Relaxed crystal structures

P4S4 (P21/c), relaxed in r2SCAN+rVV10:
{"group": "P2_1/c", "cell": {"a": 6.448, "b": 13.048, "c": 9.482, "beta": 112.44}, "sites": [["P", "4e", 0.0562, 0.1389, 0.4075], ["P", "4e", 0.1407, 0.0128, 0.8824], ["P", "4e", 0.1693, 0.6619, 0.4573], ["P", "4e", 0.3395, 0.6277, 0.183], ["S", "4e", 0.0944, 0.2265, 0.2314], ["S", "4e", 0.1337, 0.5036, 0.8314], ["S", "4e", 0.3888, 0.0194, 0.7867], ["S", "4e", 0.4292, 0.7116, 0.3891]]}

SbS (P21/c), relaxed in r2SCAN+rVV10:
{"group": "P2_1/c", "cell": {"a": 6.995, "b": 14.476, "c": 10.032, "beta": 113.92}, "sites": [["Sb", "4e", 0.0805, 0.1357, 0.4392], ["Sb", "4e", 0.1592, 0.0333, 0.8908], ["Sb", "4e", 0.1888, 0.6629, 0.4778], ["Sb", "4e", 0.3789, 0.6253, 0.1722], ["S", "4e", 0.098, 0.2248, 0.2366], ["S", "4e", 0.1388, 0.5136, 0.8459], ["S", "4e", 0.4226, 0.0282, 0.79], ["S", "4e", 0.4627, 0.7097, 0.4001]]}

P4Se4 (P21/c), relaxed in r2SCAN+rVV10:
{"group": "P2_1/c", "cell": {"a": 6.624, "b": 13.444, "c": 9.738, "beta": 112.95}, "sites": [["P", "4e", 0.0519, 0.142, 0.4128], ["P", "4e", 0.1382, 0.0092, 0.8869], ["P", "4e", 0.1638, 0.6583, 0.461], ["P", "4e", 0.3309, 0.6322, 0.1781], ["Se", "4e", 0.1073, 0.2323, 0.2339], ["Se", "4e", 0.1472, 0.5054, 0.8404], ["Se", "4e", 0.3961, 0.0206, 0.7862], ["Se", "4e", 0.4363, 0.7172, 0.3972]]}

As4Te4 (P21/c), relaxed in r2SCAN+rVV10:
{"group": "P2_1/c", "cell": {"a": 7.027, "b": 14.472, "c": 10.377, "beta": 113.32}, "sites": [["As", "4e", 0.0593, 0.1404, 0.4305], ["As", "4e", 0.1435, 0.0131, 0.8987], ["As", "4e", 0.153, 0.6567, 0.4712], ["As", "4e", 0.3349, 0.6372, 0.1692], ["Te", "4e", 0.1345, 0.2375, 0.2433], ["Te", "4e", 0.1652, 0.5155, 0.8511], ["Te", "4e", 0.4211, 0.0246, 0.7886], ["Te", "4e", 0.4462, 0.7272, 0.4073]]}
